Relaxed structures from a DFT study of gaseous SnF4(C2H4); name: (ethylene)tetrafluorotin

They can include metastable forms and fragments. An ion may have rearranged or come apart. Learned potentials proposed many of the starting structures.

The neutral form of SnF4(C2H4) (2 C, 4 F, 4 H and 1 Sn atoms, singlet), relaxed in ωB97X-D3(BJ):
11
pbc="F F F"
Sn -1.32 -0.491 -0.197
F -0.217 -1.762 -1.072
F -1.544 1.198 -1.023
F -3.014 -1.266 -0.523
F -1.309 -0.462 1.696
C 1.173 0.82 -0.376
C 1.278 0.106 0.749
H 1.363 0.371 -1.346
H 0.921 1.874 -0.358
H 1.114 0.553 1.723
H 1.555 -0.943 0.725

The cation of SnF4(C2H4) (2 C, 4 F, 4 H and 1 Sn atoms, charge +1, doublet), relaxed in ωB97X-D3(BJ):
11
pbc="F F F"
Sn -1.923 0.32 -0.672
F -1.05 0.696 0.978
F -3.28 -0.932 -0.457
F -2.366 1.89 -1.564
F -0.364 -0.473 -1.434
C 1.67 -0.435 -0.132
C 1.278 -0.058 1.166
H 1.72 -1.482 -0.414
H 2.005 0.305 -0.851
H 1.439 0.954 1.522
H 0.87 -0.786 1.858

The anion of SnF4(C2H4) (2 C, 4 F, 4 H and 1 Sn atoms, charge -1, doublet), relaxed in ωB97X-D3(BJ):
11
pbc="F F F"
Sn 0.617 0.42 0.967
F 0.134 2.299 0.524
F -0.689 0.456 2.397
F 1.092 -1.441 1.483
F 2.382 1.012 1.514
C -1.265 -0.634 -1.071
C 0.138 -0.223 -1.052
H -1.544 -1.612 -0.696
H -2.045 0.116 -1.134
H 0.833 -1.039 -1.253
H 0.347 0.645 -1.679

The neutral form of SnF3(C2H4) (2 C, 3 F, 4 H and 1 Sn atoms, doublet), relaxed in ωB97X-D3(BJ):
10
pbc="F F F"
Sn -0.051 1.337 0.097
F -1.698 1.668 -0.796
F 1.067 2.79 -0.421
F -0.436 1.658 1.933
C 0.679 -0.659 -0.252
C -0.402 -1.602 0.023
H 1.014 -0.649 -1.289
H 1.536 -0.753 0.417
H -1.134 -1.833 -0.741
H -0.576 -1.958 1.03

The cation of SnF3(C2H4) (2 C, 3 F, 4 H and 1 Sn atoms, charge +1, singlet), relaxed in ωB97X-D3(BJ):
10
pbc="F F F"
Sn -0.606 1.105 0.372
F -2.249 0.99 -0.498
F 0.58 2.372 -0.306
F -0.724 1.055 2.23
C 0.343 -0.789 -0.952
C 0.627 -1.006 0.365
H -0.55 -1.208 -1.412
H 1.032 -0.235 -1.589
H -0.017 -1.626 0.987
H 1.563 -0.657 0.802

The anion of SnF3(C2H4) (2 C, 3 F, 4 H and 1 Sn atoms, charge -1, singlet), relaxed in ωB97X-D3(BJ):
10
pbc="F F F"
Sn 0.927 -1.122 2.486
F -0.467 0.253 2.056
F 1.791 -1.027 0.678
F 2.181 0.18 3.333
C -1.254 0.578 -1.126
C -0.226 -0.004 -1.73
H -2.104 0.957 -1.691
H -1.268 0.685 -0.044
H 0.615 -0.378 -1.151
H -0.196 -0.121 -2.811
